Relaxed structures: I4/m Ti5Te4(110) on Fm-3m Au(100)

4 cells of Ti5Te4(110) on 12 of Au(100), with [1-13] along [011]; the film is strained by −1.2% and −4.3% in the plane and +2.1% along its normal. The learned potential PET-MAD placed the film on the substrate, for up to three pairs of terminations. DFT then relaxed up to 6 Å on each side of the interface, with the rest of the substrate held and the rest of the film rigid, and the same atoms of each slab alone.

The interface (72 Au, 32 Te and 40 Ti atoms), relaxed in r2SCAN+rVV10:
144
Lattice="8.722 0 0 0 11.6294 0 0 0 38.4" pbc="T T F"
Au 1.456 1.448 6.766
Au 4.364 1.448 6.766
Au 7.271 1.448 6.766
Au 1.456 4.355 6.766
Au 4.364 4.355 6.766
Au 7.271 4.355 6.766
Au 1.456 7.262 6.766
Au 4.364 7.262 6.766
Au 7.271 7.262 6.766
Au 1.456 10.17 6.766
Au 4.364 10.17 6.766
Au 7.271 10.17 6.766
Au 0.001 2.9 8.803
Au 2.908 2.9 8.803
Au 5.816 2.9 8.803
Au 0.001 5.807 8.803
Au 2.908 5.807 8.803
Au 5.816 5.807 8.803
Au 0.001 8.715 8.803
Au 2.908 8.715 8.803
Au 5.816 8.715 8.803
Au 0.001 11.622 8.803
Au 2.908 11.622 8.803
Au 5.816 11.622 8.803
Au 1.46 1.457 10.871
Au 4.368 1.457 10.871
Au 7.275 1.457 10.871
Au 1.46 4.364 10.871
Au 4.368 4.364 10.871
Au 7.275 4.364 10.871
Au 1.46 7.271 10.871
Au 4.368 7.271 10.871
Au 7.275 7.271 10.871
Au 1.46 10.179 10.871
Au 4.368 10.179 10.871
Au 7.275 10.179 10.871
Au 0.013 0.012 12.911
Au 2.928 0.008 12.909
Au 0.008 2.892 12.913
Au 2.928 2.919 12.905
Au 5.83 2.918 12.907
Au 2.923 5.816 12.91
Au 5.816 5.829 12.913
Au 8.72 5.822 12.903
Au -0.001 8.735 12.91
Au 2.906 8.718 12.909
Au 5.817 8.736 12.92
Au 5.815 11.621 12.918
Au 1.468 4.372 14.915
Au 7.27 4.376 14.949
Au 1.422 7.272 14.948
Au 1.469 10.171 14.948
Au 1.52 1.447 14.958
Au 4.393 1.48 14.961
Au 7.26 1.457 14.96
Au 4.411 4.365 14.979
Au 4.35 7.283 14.97
Au 7.271 7.272 14.958
Au 4.317 10.176 14.983
Au 7.282 10.194 14.97
Au 0.061 2.942 16.875
Au 2.895 5.813 16.912
Au 5.809 8.704 16.926
Au 0.086 11.58 16.939
Au 5.781 0.073 16.97
Au 3.01 2.889 16.99
Au 5.832 5.803 17.052
Au 8.669 5.843 17.102
Au 2.78 8.745 17.077
Au 8.674 8.696 17.089
Au 2.929 0.013 17.157
Au 5.891 2.975 17.229
Ti 1.382 7.138 19.11
Ti 7.804 4.181 19.195
Ti 3.59 9.995 19.342
Ti 5.721 1.285 19.416
Te 8.449 1.451 19.441
Te 1.871 4.361 19.443
Te 4.11 7.23 19.491
Te 6.294 10.158 19.46
Te 3.146 0.949 20.214
Te 7.567 6.764 20.205
Te 1.01 9.652 20.206
Te 5.318 3.888 20.256
Ti 1.276 2.523 21.448
Ti 3.44 5.44 21.47
Ti 5.678 8.327 21.473
Ti 7.847 11.233 21.45
Ti 7.209 2.417 21.854
Ti 0.664 5.312 21.859
Ti 2.868 8.233 21.865
Ti 5.038 11.13 21.853
Ti 4.437 2.259 22.296
Ti 6.639 5.186 22.292
Ti 0.095 8.077 22.286
Ti 2.265 10.983 22.288
Te 0.376 0.949 23.499
Te 2.552 3.849 23.508
Te 4.742 6.761 23.515
Te 6.928 9.673 23.511
Ti 6.494 0.67 24.193
Ti 8.674 3.578 24.193
Ti 2.133 6.485 24.193
Ti 4.313 9.392 24.193
Te 3.79 0.456 24.321
Te 5.971 3.363 24.321
Te 8.151 6.27 24.321
Te 1.61 9.178 24.321
Te 0.848 2.874 26.714
Te 3.028 5.781 26.714
Te 5.209 8.688 26.714
Te 7.389 11.596 26.714
Ti 6.865 2.663 26.844
Ti 0.324 5.57 26.844
Ti 2.504 8.477 26.844
Ti 4.685 11.385 26.844
Te 4.242 2.398 27.524
Te 6.422 5.305 27.524
Te 8.603 8.212 27.524
Te 2.061 11.12 27.524
Ti 0.206 1.072 28.755
Ti 2.387 3.98 28.755
Ti 4.567 6.887 28.755
Ti 6.748 9.794 28.755
Ti 6.118 0.954 29.125
Ti 8.298 3.861 29.125
Ti 1.757 6.769 29.125
Ti 3.937 9.676 29.125
Ti 3.301 0.828 29.606
Ti 5.482 3.736 29.606
Ti 7.662 6.643 29.606
Ti 1.121 9.55 29.606
Te 1.462 2.402 30.856
Te 3.643 5.31 30.856
Te 5.823 8.217 30.856
Te 8.004 11.124 30.856
Ti 7.519 2.164 31.152
Ti 0.977 5.072 31.152
Ti 3.158 7.979 31.152
Ti 5.338 10.886 31.152
Te 4.877 1.903 31.654
Te 7.058 4.811 31.654
Te 0.516 7.718 31.654
Te 2.697 10.625 31.654

The strained slab of I4/m Ti5Te4(110) alone (32 Te and 40 Ti atoms), relaxed in r2SCAN+rVV10:
72
Lattice="8.722 0 0 0 11.6294 0 0 0 25.6" pbc="T T F"
Te 8.462 1.463 6.673
Te 1.92 4.37 6.673
Te 4.101 7.277 6.673
Te 6.281 10.185 6.673
Ti 5.819 1.206 7.188
Ti 8 4.114 7.188
Ti 1.458 7.021 7.188
Ti 3.639 9.928 7.188
Te 3.17 0.955 7.45
Te 5.35 3.862 7.45
Te 7.531 6.77 7.45
Te 0.989 9.677 7.45
Ti 1.354 2.502 8.707
Ti 3.534 5.409 8.707
Ti 5.715 8.316 8.707
Ti 7.895 11.224 8.707
Ti 7.226 2.414 9.194
Ti 0.684 5.321 9.194
Ti 2.865 8.229 9.194
Ti 5.045 11.136 9.194
Ti 4.408 2.3 9.55
Ti 6.588 5.208 9.55
Ti 0.047 8.115 9.55
Ti 2.227 11.023 9.55
Te 0.38 0.962 10.782
Te 2.56 3.869 10.782
Te 4.741 6.777 10.782
Te 6.921 9.684 10.782
Ti 6.487 0.692 11.473
Ti 8.667 3.599 11.473
Ti 2.126 6.507 11.473
Ti 4.306 9.414 11.473
Te 3.783 0.477 11.601
Te 5.964 3.385 11.601
Te 8.144 6.292 11.601
Te 1.603 9.199 11.601
Te 0.841 2.896 13.994
Te 3.021 5.803 13.994
Te 5.202 8.71 13.994
Te 7.382 11.617 13.994
Ti 6.858 2.684 14.124
Ti 0.317 5.592 14.124
Ti 2.497 8.499 14.124
Ti 4.678 11.406 14.124
Te 4.235 2.419 14.803
Te 6.415 5.327 14.803
Te 8.596 8.234 14.803
Te 2.054 11.142 14.803
Ti 0.199 1.094 16.035
Ti 2.38 4.001 16.035
Ti 4.56 6.909 16.035
Ti 6.741 9.816 16.035
Ti 6.111 0.976 16.405
Ti 8.291 3.883 16.405
Ti 1.75 6.79 16.405
Ti 3.93 9.698 16.405
Ti 3.294 0.85 16.886
Ti 5.474 3.757 16.886
Ti 7.655 6.665 16.886
Ti 1.113 9.572 16.886
Te 1.455 2.424 18.136
Te 3.635 5.332 18.136
Te 5.816 8.239 18.136
Te 7.997 11.146 18.136
Ti 7.511 2.186 18.432
Ti 0.97 5.093 18.432
Ti 3.151 8.001 18.432
Ti 5.331 10.908 18.432
Te 4.87 1.925 18.934
Te 7.051 4.832 18.934
Te 0.509 7.739 18.934
Te 2.689 10.647 18.934
